Relaxed crystal structures

ZrNi4Ir (F-43m), relaxed in PBE:
{"group": "F-43m", "cell": {"a": 6.763}, "sites": [["Zr", "4a", 0, 0, 0], ["Ni", "16e", 0.6238, 0.6238, 0.6238], ["Ir", "4c", 0.25, 0.25, 0.25]]}

NbNi4Ir (F-43m), relaxed in PBE:
{"group": "F-43m", "cell": {"a": 6.664}, "sites": [["Nb", "4a", 0, 0, 0], ["Ni", "16e", 0.6244, 0.6244, 0.6244], ["Ir", "4c", 0.25, 0.25, 0.25]]}

Ni4AuIn (F-43m), relaxed in PBE:
{"group": "F-43m", "cell": {"a": 6.869}, "sites": [["In", "4a", 0, 0, 0], ["Ni", "16e", 0.6249, 0.6249, 0.6249], ["Au", "4c", 0.25, 0.25, 0.25]]}

ScNi4Pd (F-43m), relaxed in PBE:
{"group": "F-43m", "cell": {"a": 6.781}, "sites": [["Sc", "4a", 0, 0, 0], ["Ni", "16e", 0.6247, 0.6247, 0.6247], ["Pd", "4c", 0.25, 0.25, 0.25]]}
